Relaxed structures from a DFT study of an ordered alloy with In on 1 of 8 Al sites in AlN (P63mc); wurtzite structure, neutral Al7InN8 cell of symmetry P3m1, in tension along [0001]

They can include metastable forms, forms that only their symmetry keeps from distorting, and reference structures, such as a clean host or a free molecule. Many lattices were held, and may come from another functional.

The crystal with its guest (Al7InN8), relaxed in r2SCAN with its tensile strain held at 1% and its other strains free:
{"group": "P3m1", "cell": {"a": 6.304, "c": 5.128}, "sites": [["Al", "1b", "1/3", "2/3", 0.5042], ["Al", "3d", 0.3405, 0.1702, 0.4986], ["Al", "3d", 0.5005, 0.001, 0.0026], ["In", "1a", 0, 0, 0.9977], ["N", "1a", 0, 0, 0.5783], ["N", "1b", "1/3", "2/3", 0.1248], ["N", "3d", 0.0011, 0.5005, 0.6271], ["N", "3d", 0.3614, 0.1807, 0.1314]]}

The crystal with its guest (Al7InN8), relaxed in r2SCAN with its tensile strain held at 2.5% and its other strains free:
{"group": "P3m1", "cell": {"a": 6.287, "c": 5.204}, "sites": [["Al", "1b", "1/3", "2/3", 0.4965], ["Al", "3d", 0.3404, 0.1702, 0.5029], ["Al", "3d", 0.5006, 0.0012, 0.9981], ["In", "1a", 0, 0, 0.0058], ["N", "1a", 0, 0, 0.4207], ["N", "1b", "1/3", "2/3", 0.8741], ["N", "3d", 0.0008, 0.5004, 0.3715], ["N", "3d", 0.3609, 0.1805, 0.8671]]}

The crystal with its guest (Al7InN8), relaxed in r2SCAN with its tensile strain held at 5% and its other strains free:
{"group": "P3m1", "cell": {"a": 6.263, "c": 5.331}, "sites": [["Al", "1b", "1/3", "2/3", 0.5033], ["Al", "3d", 0.3402, 0.1701, 0.495], ["Al", "3d", 0.5007, 0.0014, 0.0015], ["In", "1a", 0, 0, 0.9888], ["N", "1a", 0, 0, 0.5808], ["N", "1b", "1/3", "2/3", 0.1271], ["N", "3d", 0.0003, 0.5002, 0.63], ["N", "3d", 0.36, 0.18, 0.1348]]}

The crystal with its guest (Al7InN8), relaxed in r2SCAN with its tensile strain held at 7.5% and its other strains free:
{"group": "P3m1", "cell": {"a": 6.244, "c": 5.458}, "sites": [["Al", "1b", "1/3", "2/3", 0.496], ["Al", "3d", 0.3401, 0.17, 0.5064], ["Al", "3d", 0.5008, 0.0015, 0.9981], ["In", "1a", 0, 0, 0.0158], ["N", "1a", 0, 0, 0.4183], ["N", "1b", "1/3", "2/3", 0.8728], ["N", "3d", 0.359, 0.1795, 0.8638], ["N", "3d", 0.5, 0.0001, 0.3693]]}

The crystal with its guest (Al7InN8), relaxed in r2SCAN with its tensile strain held at 10% and its other strains free:
{"group": "P3m1", "cell": {"a": 6.233, "c": 5.585}, "sites": [["Al", "1c", "2/3", "1/3", 0.5075], ["Al", "3d", 0.1635, 0.3271, 0.4929], ["Al", "3d", 0.3317, 0.1659, 0.0035], ["In", "1b", "1/3", "2/3", 0.9814], ["N", "1b", "1/3", "2/3", 0.5829], ["N", "1c", "2/3", "1/3", 0.1257], ["N", "3d", 0.1542, 0.3084, 0.1366], ["N", "3d", 0.3326, 0.1663, 0.6291]]}

The crystal with its guest (Al7InN8), relaxed in r2SCAN with its tensile strain held at 12.5% and its other strains free:
{"group": "P3m1", "cell": {"a": 6.222, "c": 5.712}, "sites": [["Al", "1b", "1/3", "2/3", 0.5121], ["Al", "3d", 0.3395, 0.1698, 0.4926], ["Al", "3d", 0.5009, 0.0019, 0.0066], ["In", "1a", 0, 0, 0.9774], ["N", "1a", 0, 0, 0.5827], ["N", "1b", "1/3", "2/3", 0.1218], ["N", "3d", 0.3569, 0.1784, 0.1371], ["N", "3d", 0.5006, 0.0013, 0.6271]]}

The crystal with its guest (Al7InN8), relaxed in r2SCAN with its tensile strain held at 15% and its other strains free:
{"group": "P3m1", "cell": {"a": 6.222, "c": 5.839}, "sites": [["Al", "1b", "1/3", "2/3", 0.5262], ["Al", "3d", 0.339, 0.1695, 0.4924], ["Al", "3d", 0.5011, 0.0023, 0.0138], ["In", "1a", 0, 0, 0.9739], ["N", "1a", 0, 0, 0.5826], ["N", "1b", "1/3", "2/3", 0.1104], ["N", "3d", 0.3549, 0.1775, 0.1367], ["N", "3d", 0.5014, 0.0028, 0.6207]]}

The crystal with its guest (Al7InN8), relaxed in r2SCAN with its tensile strain held at 13.95% and its other strains free:
{"group": "P3m1", "cell": {"a": 6.221, "c": 5.786}, "sites": [["Al", "1b", "1/3", "2/3", 0.5223], ["Al", "3d", 0.3393, 0.1696, 0.492], ["Al", "3d", 0.5011, 0.0021, 0.0102], ["In", "1a", 0, 0, 0.9753], ["N", "1a", 0, 0, 0.5826], ["N", "1b", "1/3", "2/3", 0.1136], ["N", "3d", 0.3558, 0.1779, 0.1372], ["N", "3d", 0.5012, 0.0024, 0.624]]}

The crystal with its guest (Al7InN8), relaxed in PBEsol with its tensile strain held at 1% and its other strains free:
{"group": "P3m1", "cell": {"a": 6.315, "c": 5.137}, "sites": [["Al", "1c", "2/3", "1/3", 0.5038], ["Al", "3d", 0.1632, 0.3263, 0.499], ["Al", "3d", 0.3328, 0.1664, 0.0023], ["In", "1b", "1/3", "2/3", 0.9975], ["N", "1b", "1/3", "2/3", 0.5796], ["N", "1c", "2/3", "1/3", 0.1246], ["N", "3d", 0.1529, 0.3059, 0.1312], ["N", "3d", 0.3345, 0.1673, 0.627]]}

The crystal with its guest (Al7InN8), relaxed in PBEsol with its tensile strain held at 2.5% and its other strains free:
{"group": "P3m1", "cell": {"a": 6.297, "c": 5.213}, "sites": [["Al", "1a", 0, 0, 0.5031], ["Al", "3d", 0.007, 0.5035, 0.4975], ["Al", "3d", 0.167, 0.3341, 0.0015], ["In", "1c", "2/3", "1/3", 0.9939], ["N", "1a", 0, 0, 0.1259], ["N", "1c", "2/3", "1/3", 0.5806], ["N", "3d", 0.027, 0.5135, 0.1328], ["N", "3d", 0.1662, 0.3324, 0.6284]]}

The crystal with its guest (Al7InN8), relaxed in PBEsol with its tensile strain held at 5% and its other strains free:
{"group": "P3m1", "cell": {"a": 6.271, "c": 5.34}, "sites": [["Al", "1a", 0, 0, 0.4979], ["Al", "3d", 0.0068, 0.5034, 0.5045], ["Al", "3d", 0.1672, 0.3344, 0.9993], ["In", "1c", "2/3", "1/3", 0.0111], ["N", "1a", 0, 0, 0.873], ["N", "1c", "2/3", "1/3", 0.4176], ["N", "3d", 0.0262, 0.5131, 0.865], ["N", "3d", 0.1664, 0.3327, 0.3699]]}

The crystal with its guest (Al7InN8), relaxed in PBEsol with its tensile strain held at 7.5% and its other strains free:
{"group": "P3m1", "cell": {"a": 6.251, "c": 5.468}, "sites": [["Al", "1a", 0, 0, 0.5031], ["Al", "3d", 0.0067, 0.5033, 0.4938], ["Al", "3d", 0.1673, 0.3345, 0.0008], ["In", "1c", "2/3", "1/3", 0.9843], ["N", "1a", 0, 0, 0.1276], ["N", "1c", "2/3", "1/3", 0.5835], ["N", "3d", 0.0252, 0.5126, 0.1364], ["N", "3d", 0.1666, 0.3333, 0.6308]]}

The crystal with its guest (Al7InN8), relaxed in PBEsol with its tensile strain held at 10% and its other strains free:
{"group": "P3m1", "cell": {"a": 6.236, "c": 5.595}, "sites": [["Al", "1b", "1/3", "2/3", 0.5049], ["Al", "3d", 0.3399, 0.1699, 0.4929], ["Al", "3d", 0.5007, 0.0014, 0.0017], ["In", "1a", 0, 0, 0.9808], ["N", "1a", 0, 0, 0.5843], ["N", "1b", "1/3", "2/3", 0.127], ["N", "3d", 0.3576, 0.1788, 0.1373], ["N", "3d", 0.5002, 0.0004, 0.6305]]}

The crystal with its guest (Al7InN8), relaxed in PBEsol with its tensile strain held at 12.5% and its other strains free:
{"group": "P3m1", "cell": {"a": 6.227, "c": 5.722}, "sites": [["Al", "1c", "2/3", "1/3", 0.5092], ["Al", "3d", 0.1635, 0.327, 0.4926], ["Al", "3d", 0.3318, 0.1659, 0.0043], ["In", "1b", "1/3", "2/3", 0.9777], ["N", "1b", "1/3", "2/3", 0.5844], ["N", "1c", "2/3", "1/3", 0.124], ["N", "3d", 0.1551, 0.3102, 0.1373], ["N", "3d", 0.3323, 0.1661, 0.6287]]}

The crystal with its guest (Al7InN8), relaxed in PBEsol with its tensile strain held at 15% and its other strains free:
{"group": "P3m1", "cell": {"a": 6.226, "c": 5.849}, "sites": [["Al", "1b", "1/3", "2/3", 0.5201], ["Al", "3d", 0.3391, 0.1695, 0.4928], ["Al", "3d", 0.501, 0.0019, 0.0101], ["In", "1a", 0, 0, 0.975], ["N", "1a", 0, 0, 0.5849], ["N", "1b", "1/3", "2/3", 0.1154], ["N", "3d", 0.3549, 0.1775, 0.1369], ["N", "3d", 0.5012, 0.0024, 0.6231]]}

The crystal with its guest (Al7InN8), relaxed in PBEsol with its tensile strain held at 15.62% and its other strains free:
{"group": "P3m1", "cell": {"a": 6.227, "c": 5.881}, "sites": [["Al", "1b", "1/3", "2/3", 0.4742], ["Al", "3d", 0.3391, 0.1695, 0.5076], ["Al", "3d", 0.5011, 0.0021, 0.9872], ["In", "1a", 0, 0, 0.0268], ["N", "1a", 0, 0, 0.4157], ["N", "1b", "1/3", "2/3", 0.8892], ["N", "3d", 0.354, 0.177, 0.8631], ["N", "3d", 0.5015, 0.003, 0.3788]]}

The crystal with its guest (Al7InN8), relaxed in PBEsol with its tensile strain held at 14.67% and its other strains free:
{"group": "P3m1", "cell": {"a": 6.225, "c": 5.832}, "sites": [["Al", "1b", "1/3", "2/3", 0.5261], ["Al", "3d", 0.3392, 0.1696, 0.4916], ["Al", "3d", 0.5011, 0.0022, 0.0086], ["In", "1a", 0, 0, 0.975], ["N", "1a", 0, 0, 0.5844], ["N", "1b", "1/3", "2/3", 0.1099], ["N", "3d", 0.3551, 0.1776, 0.1375], ["N", "3d", 0.5016, 0.0031, 0.6252]]}

The crystal with its guest (Al7InN8), relaxed in PBEsol with its tensile strain held at 13.87% and its other strains free:
{"group": "P3m1", "cell": {"a": 6.224, "c": 5.792}, "sites": [["Al", "1c", "2/3", "1/3", 0.5171], ["Al", "3d", 0.1636, 0.3273, 0.492], ["Al", "3d", 0.3316, 0.1658, 0.0069], ["In", "1b", "1/3", "2/3", 0.9757], ["N", "1b", "1/3", "2/3", 0.5845], ["N", "1c", "2/3", "1/3", 0.1177], ["N", "3d", 0.1555, 0.311, 0.1375], ["N", "3d", 0.3313, 0.1656, 0.6265]]}

The crystal with its guest (Al7InN8), relaxed in PBEsol with its tensile strain held at 14.34% and its other strains free:
{"group": "P3m1", "cell": {"a": 6.225, "c": 5.815}, "sites": [["Al", "1b", "1/3", "2/3", 0.5223], ["Al", "3d", 0.3393, 0.1697, 0.4917], ["Al", "3d", 0.501, 0.002, 0.0078], ["In", "1a", 0, 0, 0.9755], ["N", "1a", 0, 0, 0.5845], ["N", "1b", "1/3", "2/3", 0.113], ["N", "3d", 0.3554, 0.1777, 0.1375], ["N", "3d", 0.5013, 0.0027, 0.6259]]}

The crystal with its guest (Al7InN8), relaxed in RPBE with its tensile strain held at 1% and its other strains free:
{"group": "P3m1", "cell": {"a": 6.389, "c": 5.202}, "sites": [["Al", "1a", 0, 0, 0.5041], ["Al", "3d", 0.0071, 0.5036, 0.4986], ["Al", "3d", 0.1672, 0.3344, 0.0025], ["In", "1c", "2/3", "1/3", 0.9975], ["N", "1a", 0, 0, 0.1247], ["N", "1c", "2/3", "1/3", 0.5781], ["N", "3d", 0.0284, 0.5142, 0.1316], ["N", "3d", 0.1661, 0.3322, 0.6271]]}

The crystal with its guest (Al7InN8), relaxed in RPBE with its tensile strain held at 2.5% and its other strains free:
{"group": "P3m1", "cell": {"a": 6.373, "c": 5.279}, "sites": [["Al", "1b", "1/3", "2/3", 0.5035], ["Al", "3d", 0.3403, 0.1702, 0.4972], ["Al", "3d", 0.5006, 0.0012, 0.0019], ["In", "1a", 0, 0, 0.9942], ["N", "1a", 0, 0, 0.5791], ["N", "1b", "1/3", "2/3", 0.1257], ["N", "3d", 0.0009, 0.5004, 0.6284], ["N", "3d", 0.3613, 0.1807, 0.133]]}

The crystal with its guest (Al7InN8), relaxed in RPBE with its tensile strain held at 5% and its other strains free:
{"group": "P3m1", "cell": {"a": 6.35, "c": 5.408}, "sites": [["Al", "1c", "2/3", "1/3", 0.5034], ["Al", "3d", 0.1632, 0.3265, 0.4955], ["Al", "3d", 0.3318, 0.1659, 0.0014], ["In", "1b", "1/3", "2/3", 0.9891], ["N", "1b", "1/3", "2/3", 0.5803], ["N", "1c", "2/3", "1/3", 0.1266], ["N", "3d", 0.1531, 0.3062, 0.135], ["N", "3d", 0.3338, 0.1669, 0.6296]]}

The crystal with its guest (Al7InN8), relaxed in RPBE with its tensile strain held at 7.5% and its other strains free:
{"group": "P3m1", "cell": {"a": 6.332, "c": 5.537}, "sites": [["Al", "1a", 0, 0, 0.5045], ["Al", "3d", 0.0067, 0.5033, 0.4941], ["Al", "3d", 0.1675, 0.335, 0.002], ["In", "1c", "2/3", "1/3", 0.9851], ["N", "1a", 0, 0, 0.1265], ["N", "1c", "2/3", "1/3", 0.5813], ["N", "3d", 0.0263, 0.5132, 0.1362], ["N", "3d", 0.1667, 0.3333, 0.6299]]}

The crystal with its guest (Al7InN8), relaxed in RPBE with its tensile strain held at 10% and its other strains free:
{"group": "P3m1", "cell": {"a": 6.319, "c": 5.666}, "sites": [["Al", "1b", "1/3", "2/3", 0.5083], ["Al", "3d", 0.3399, 0.17, 0.4934], ["Al", "3d", 0.5009, 0.0017, 0.0044], ["In", "1a", 0, 0, 0.9812], ["N", "1a", 0, 0, 0.5811], ["N", "1b", "1/3", "2/3", 0.1243], ["N", "3d", 0.3585, 0.1793, 0.1366], ["N", "3d", 0.5003, 0.0006, 0.6287]]}

The crystal with its guest (Al7InN8), relaxed in RPBE with its tensile strain held at 13.75% and its other strains free:
{"group": "P3m1", "cell": {"a": 6.312, "c": 5.859}, "sites": [["Al", "1b", "1/3", "2/3", 0.5268], ["Al", "3d", 0.3393, 0.1696, 0.4925], ["Al", "3d", 0.5011, 0.0022, 0.0125], ["In", "1a", 0, 0, 0.9758], ["N", "1a", 0, 0, 0.5813], ["N", "1b", "1/3", "2/3", 0.1102], ["N", "3d", 0.3561, 0.178, 0.1367], ["N", "3d", 0.5014, 0.0027, 0.6215]]}

The crystal with its guest (Al7InN8), relaxed in RPBE with its tensile strain held at 12.5% and its other strains free:
{"group": "P3m1", "cell": {"a": 6.312, "c": 5.794}, "sites": [["Al", "1b", "1/3", "2/3", 0.5195], ["Al", "3d", 0.3396, 0.1698, 0.4926], ["Al", "3d", 0.501, 0.0019, 0.0082], ["In", "1a", 0, 0, 0.978], ["N", "1a", 0, 0, 0.5815], ["N", "1b", "1/3", "2/3", 0.1159], ["N", "3d", 0.3572, 0.1786, 0.1368], ["N", "3d", 0.501, 0.0019, 0.6254]]}
